Relaxed structures: Fm-3m LaS(100) on P63/mmc Ti2InN(0001)

7 cells of LaS(100) on 15 of Ti2InN(0001), with [01-3] along [1-210]; the film is strained by +2.6% and −1.2% in the plane and −0.1% along its normal. The learned potential PET-MAD placed the film on the substrate, for up to three pairs of terminations. DFT then relaxed up to 6 Å on each side of the interface, with the rest of the substrate held and the rest of the film rigid, and the same atoms of each slab alone.

The interface (30 In, 28 La, 30 N, 28 S and 60 Ti atoms), relaxed in r2SCAN+rVV10:
176
Lattice="-4.5974 -7.9629 0 10.7273 -7.9629 0 0 0 38.4" pbc="T T F"
In 6.122 -14.169 7.615
In 1.524 -11.514 7.615
In 4.589 -11.514 7.615
In 7.654 -11.514 7.615
In -3.073 -8.86 7.615
In -0.008 -8.86 7.615
In 3.057 -8.86 7.615
In 6.122 -8.86 7.615
In 9.187 -8.86 7.615
In -1.541 -6.206 7.615
In 1.524 -6.206 7.615
In 4.589 -6.206 7.615
In 7.654 -6.206 7.615
In -0.008 -3.551 7.615
In 3.057 -3.551 7.615
Ti 3.062 -12.391 10.07
Ti 6.126 -12.391 10.07
Ti -1.536 -9.737 10.07
Ti 1.529 -9.737 10.07
Ti 4.594 -9.737 10.07
Ti 7.659 -9.737 10.07
Ti -3.068 -7.083 10.07
Ti -0.003 -7.083 10.07
Ti 3.062 -7.083 10.07
Ti 6.126 -7.083 10.07
Ti 9.191 -7.083 10.07
Ti -1.536 -4.428 10.07
Ti 1.529 -4.428 10.07
Ti 4.594 -4.428 10.07
Ti -0.003 -1.774 10.07
N 4.593 -13.275 11.18
N 7.658 -13.275 11.18
N -0.004 -10.62 11.18
N 3.061 -10.62 11.18
N 6.126 -10.62 11.18
N 9.191 -10.62 11.18
N -1.537 -7.966 11.18
N 1.528 -7.966 11.18
N 4.593 -7.966 11.18
N 7.658 -7.966 11.18
N 10.723 -7.966 11.18
N -0.004 -5.312 11.18
N 3.061 -5.312 11.18
N 6.126 -5.312 11.18
N 1.528 -2.658 11.18
Ti 6.127 -14.16 12.282
Ti 1.529 -11.506 12.282
Ti 4.594 -11.506 12.282
Ti 7.659 -11.506 12.282
Ti -3.068 -8.851 12.282
Ti -0.003 -8.851 12.282
Ti 3.062 -8.851 12.282
Ti 6.127 -8.851 12.282
Ti 9.192 -8.851 12.282
Ti -1.536 -6.197 12.282
Ti 1.529 -6.197 12.282
Ti 4.594 -6.197 12.282
Ti 7.659 -6.197 12.282
Ti -0.003 -3.543 12.282
Ti 3.062 -3.543 12.282
In 3.065 -12.387 14.637
In 6.13 -12.387 14.637
In -1.532 -9.732 14.637
In 1.533 -9.732 14.637
In 4.597 -9.732 14.637
In 7.662 -9.732 14.637
In -3.065 -7.078 14.637
In 0 -7.078 14.637
In 3.065 -7.078 14.637
In 6.13 -7.078 14.637
In 9.195 -7.078 14.637
In -1.532 -4.424 14.637
In 1.533 -4.424 14.637
In 4.597 -4.424 14.637
In 0 -1.77 14.637
Ti 6.162 -14.154 17.005
Ti 1.523 -11.512 17.019
Ti 4.604 -11.5 17.024
Ti 0 -8.853 17
Ti 3.067 -8.858 17.011
Ti 9.165 -8.883 16.995
Ti -3.041 -8.831 16.999
Ti -1.554 -6.198 17.04
Ti 1.532 -6.185 17.011
Ti 7.616 -6.201 17.015
Ti 0.005 -3.568 16.989
Ti 3.073 -3.554 17.003
Ti 7.644 -11.488 17.056
Ti 6.122 -8.868 17.102
Ti 4.617 -6.228 17.051
N 4.601 -13.268 18.071
N -0.017 -10.62 18.118
N 3.042 -10.639 18.126
N 9.17 -10.643 18.117
N -4.565 -7.952 18.052
N -1.541 -7.952 18.121
N 1.504 -7.955 18.105
N 7.615 -7.99 18.133
N -3.054 -5.325 18.144
N 0.012 -5.296 18.104
N 3.061 -5.31 18.101
N 1.553 -2.671 18.056
N 6.138 -10.621 18.21
N 4.614 -7.979 18.193
N 6.108 -5.323 18.163
Ti 9.188 -7.104 19.06
Ti 0.01 -1.768 19.072
Ti 3.079 -12.439 19.223
Ti -1.536 -9.72 19.228
Ti 1.492 -9.716 19.202
Ti 3.046 -7.106 19.187
Ti -0.015 -7.032 19.218
Ti -1.481 -4.42 19.245
Ti 6.127 -12.428 19.25
Ti 4.546 -9.768 19.284
Ti 1.521 -4.407 19.295
Ti 4.58 -4.405 19.252
Ti 7.735 -9.732 19.443
Ti -3.133 -7.141 19.42
Ti 6.146 -7.037 19.441
S 4.663 -11.864 21.238
S 2.747 -8.779 21.151
S 3.358 -3.197 21.29
S 0.003 -5.312 21.388
La 8.994 -6.911 21.88
La 0.486 -2.361 21.898
La 7.775 -12.594 22.04
La 1.762 -11.507 22.03
S 8.304 -9.745 22.012
La -0.506 -8.239 22.002
S -3.354 -7.477 22.003
S 6.027 -6.434 21.986
La 3.046 -5.923 22.017
La 5.528 -9.199 22.168
S 8.922 -6.942 24.827
La 0.053 -5.289 24.83
S 0.596 -2.432 24.841
S 7.824 -12.658 24.928
La 4.854 -12.054 24.918
S 1.923 -11.517 24.93
La 8.363 -9.809 24.887
La 2.426 -8.681 24.894
S -0.515 -8.108 24.92
La -3.435 -7.54 24.872
La 5.941 -6.365 24.863
S 2.986 -5.838 24.918
La 3.567 -2.999 24.855
S 5.394 -9.22 24.985
La 7.823 -12.651 27.812
S 4.863 -12.081 27.802
La 1.912 -11.514 27.812
S 8.366 -9.806 27.802
La 5.415 -9.239 27.812
S 2.455 -8.668 27.802
La -0.496 -8.101 27.812
S -3.456 -7.531 27.802
La 8.918 -6.963 27.812
S 5.958 -6.393 27.802
La 3.007 -5.826 27.812
S 0.047 -5.255 27.802
S 3.549 -2.98 27.802
La 0.598 -2.413 27.812
La 4.864 -12.082 30.599
La 8.366 -9.807 30.599
La 2.456 -8.669 30.599
La -3.455 -7.532 30.599
La 5.958 -6.394 30.599
La 0.047 -5.256 30.599
La 3.55 -2.981 30.599
S 7.819 -12.649 30.848
S 1.909 -11.512 30.848
S 5.411 -9.237 30.848
S -0.5 -8.099 30.848
S 8.914 -6.962 30.848
S 3.003 -5.824 30.848
S 0.595 -2.411 30.848

The strained slab of Fm-3m LaS(100) alone (28 La and 28 S atoms), relaxed in r2SCAN+rVV10:
56
Lattice="-4.5974 -7.9629 0 10.7273 -7.9629 0 0 0 22.4" pbc="T T F"
S 4.846 -12.102 6.69
S 8.349 -9.827 6.69
S 2.438 -8.689 6.691
S -3.473 -7.552 6.69
S 5.941 -6.414 6.691
S 0.03 -5.276 6.691
S 3.532 -3.001 6.69
La 7.801 -12.671 6.939
La 1.89 -11.533 6.939
La 5.393 -9.258 6.939
La -0.518 -8.12 6.939
La 8.896 -6.983 6.939
La 2.985 -5.845 6.939
La 0.577 -2.433 6.939
La 4.847 -12.103 9.706
La 8.349 -9.827 9.706
La 2.438 -8.69 9.706
La -3.473 -7.552 9.706
La 5.94 -6.415 9.706
La 0.03 -5.277 9.706
La 3.533 -3.002 9.706
S 7.803 -12.672 9.754
S 1.892 -11.534 9.753
S 5.395 -9.259 9.753
S -0.517 -8.121 9.753
S 8.897 -6.984 9.753
S 2.986 -5.846 9.753
S 0.578 -2.433 9.753
La 7.804 -12.673 12.661
S 4.845 -12.103 12.65
La 1.894 -11.536 12.661
S 8.347 -9.828 12.65
La 5.396 -9.261 12.661
S 2.436 -8.69 12.65
La -0.515 -8.123 12.661
S -3.475 -7.553 12.65
La 8.899 -6.985 12.661
S 5.939 -6.415 12.65
La 2.988 -5.848 12.661
S 0.028 -5.277 12.65
S 3.531 -3.002 12.65
La 0.58 -2.435 12.661
La 4.845 -12.104 15.448
La 8.348 -9.829 15.448
La 2.437 -8.691 15.448
La -3.474 -7.553 15.448
La 5.94 -6.416 15.448
La 0.029 -5.278 15.448
La 3.532 -3.003 15.448
S 7.801 -12.671 15.697
S 1.89 -11.534 15.697
S 5.393 -9.259 15.697
S -0.518 -8.121 15.697
S 8.896 -6.983 15.697
S 2.985 -5.846 15.697
S 0.577 -2.433 15.697

The interface (30 In, 28 La, 30 N, 28 S and 60 Ti atoms), relaxed in r2SCAN+rVV10:
176
Lattice="-4.5974 -7.9629 0 10.7273 -7.9629 0 0 0 38.4" pbc="T T F"
Ti 6.132 -14.163 7.307
Ti 1.535 -11.509 7.307
Ti 4.599 -11.509 7.307
Ti 7.664 -11.509 7.307
Ti -3.063 -8.855 7.307
Ti 0.002 -8.855 7.307
Ti 3.067 -8.855 7.307
Ti 6.132 -8.855 7.307
Ti 9.197 -8.855 7.307
Ti -1.53 -6.2 7.307
Ti 1.534 -6.2 7.307
Ti 4.599 -6.2 7.307
Ti 7.664 -6.2 7.307
Ti 0.002 -3.546 7.307
Ti 3.067 -3.546 7.307
N 4.597 -13.274 8.407
N 0 -10.619 8.407
N 3.065 -10.619 8.407
N 6.13 -10.619 8.407
N -1.532 -7.965 8.407
N 1.533 -7.965 8.407
N 4.597 -7.965 8.407
N 7.662 -7.965 8.407
N -3.065 -5.311 8.407
N 0 -5.311 8.407
N 3.065 -5.311 8.407
N 6.13 -5.311 8.407
N -1.532 -2.656 8.407
N 1.532 -2.656 8.407
N 0 -0.002 8.407
Ti 3.066 -12.39 9.49
Ti 6.131 -12.39 9.49
Ti -1.532 -9.736 9.49
Ti 1.533 -9.736 9.49
Ti 4.598 -9.736 9.49
Ti 7.663 -9.736 9.49
Ti -3.064 -7.082 9.49
Ti 0.001 -7.082 9.49
Ti 3.066 -7.082 9.49
Ti 6.131 -7.082 9.49
Ti 9.195 -7.082 9.49
Ti -1.532 -4.427 9.49
Ti 1.533 -4.427 9.49
Ti 4.598 -4.427 9.49
Ti 0.001 -1.773 9.49
In 6.13 -14.156 11.85
In 1.533 -11.502 11.85
In 4.597 -11.502 11.85
In 7.662 -11.502 11.85
In -3.065 -8.848 11.85
In 0 -8.848 11.85
In 3.065 -8.848 11.85
In 6.13 -8.848 11.85
In 9.195 -8.848 11.85
In -1.532 -6.193 11.85
In 1.533 -6.193 11.85
In 4.597 -6.193 11.85
In 7.662 -6.193 11.85
In 0 -3.539 11.85
In 3.065 -3.539 11.85
Ti 3.082 -12.377 14.225
Ti 6.133 -12.381 14.236
Ti -1.54 -9.738 14.22
Ti 1.546 -9.735 14.216
Ti 4.62 -9.725 14.23
Ti 7.664 -9.725 14.238
Ti -3.081 -7.088 14.234
Ti -0.014 -7.091 14.216
Ti 3.071 -7.085 14.22
Ti 6.142 -7.078 14.228
Ti 9.194 -7.077 14.236
Ti -1.55 -4.425 14.225
Ti 1.524 -4.431 14.217
Ti 4.609 -4.42 14.212
Ti -0.01 -1.769 14.23
N 4.598 -13.257 15.343
N 7.643 -13.274 15.338
N 0.015 -10.621 15.307
N 3.097 -10.607 15.331
N -1.548 -7.981 15.326
N 1.534 -7.978 15.312
N 4.614 -7.95 15.338
N 10.718 -7.97 15.348
N -0.027 -5.322 15.307
N 3.056 -5.316 15.305
N 6.141 -5.289 15.317
N -1.531 -2.651 15.337
N 1.53 -2.67 15.321
N 6.154 -10.601 15.354
N 7.67 -7.952 15.352
Ti 1.566 -11.476 16.419
Ti -0.001 -8.87 16.409
Ti 3.086 -8.84 16.428
Ti -1.567 -6.215 16.414
Ti 1.5 -6.214 16.385
Ti 4.6 -6.163 16.403
Ti 7.653 -6.167 16.437
Ti -0.004 -3.557 16.407
Ti 3.085 -3.551 16.395
Ti 6.104 -14.157 16.453
Ti 4.631 -11.476 16.451
Ti 7.685 -11.499 16.453
Ti -3.072 -8.878 16.45
Ti 9.194 -8.851 16.461
Ti 6.149 -8.821 16.48
In 3.004 -6.988 18.724
In 1.581 -4.507 18.71
In 6.293 -12.449 18.881
In 3.241 -12.29 18.866
In -1.585 -9.826 18.9
In 1.599 -9.614 18.93
In -3.258 -7.223 18.867
In -0.157 -7.192 18.869
In 9.039 -7.07 18.918
In 6.03 -6.96 18.937
In -1.428 -4.553 18.931
In 4.745 -4.304 18.86
In 7.66 -9.749 18.996
In 4.646 -9.625 18.96
In -0.037 -1.905 18.956
La 3.59 -7.657 21.839
La 5.89 -10.947 21.863
La 0.017 -9.8 21.875
La 9.439 -8.669 21.864
La -2.353 -6.318 21.887
La 7.017 -5.362 21.872
La 1.015 -4.014 21.861
S 5.4 -13.794 22.319
S 2.936 -10.46 22.339
S -2.914 -9.175 22.329
S 6.49 -8.16 22.343
S 0.622 -6.935 22.292
S 4.007 -4.723 22.274
S -1.892 -3.503 22.342
S 5.928 -10.957 25.014
S 0.021 -9.815 25.001
S 9.437 -8.67 25.017
S 3.521 -7.545 24.996
S -2.383 -6.392 25.008
S 7.021 -5.273 25.006
S 1.116 -4.118 24.994
La 5.383 -13.795 25.144
La 2.968 -10.392 25.148
La 0.572 -6.965 25.138
La 4.065 -4.7 25.13
La 1.67 -1.271 25.144
La 6.477 -8.115 25.155
La -1.841 -3.548 25.156
S 5.381 -13.794 28.03
La 5.933 -10.951 28.041
S 2.973 -10.381 28.03
La 0.022 -9.814 28.041
La 9.436 -8.676 28.041
S 6.476 -8.106 28.03
La 3.525 -7.539 28.041
S 0.565 -6.968 28.03
La -2.386 -6.401 28.041
La 7.028 -5.264 28.041
S 4.068 -4.693 28.03
La 1.117 -4.126 28.041
S -1.843 -3.556 28.03
S 1.659 -1.281 28.03
La 5.382 -13.794 30.828
La 2.974 -10.382 30.828
La 6.477 -8.107 30.828
La 0.566 -6.969 30.828
La 4.068 -4.694 30.828
La -1.843 -3.557 30.828
La 1.66 -1.281 30.828
S 5.93 -10.95 31.077
S 0.019 -9.812 31.077
S 9.432 -8.674 31.077
S 3.521 -7.537 31.077
S -2.389 -6.399 31.077
S 7.024 -5.262 31.077
S 1.113 -4.124 31.077
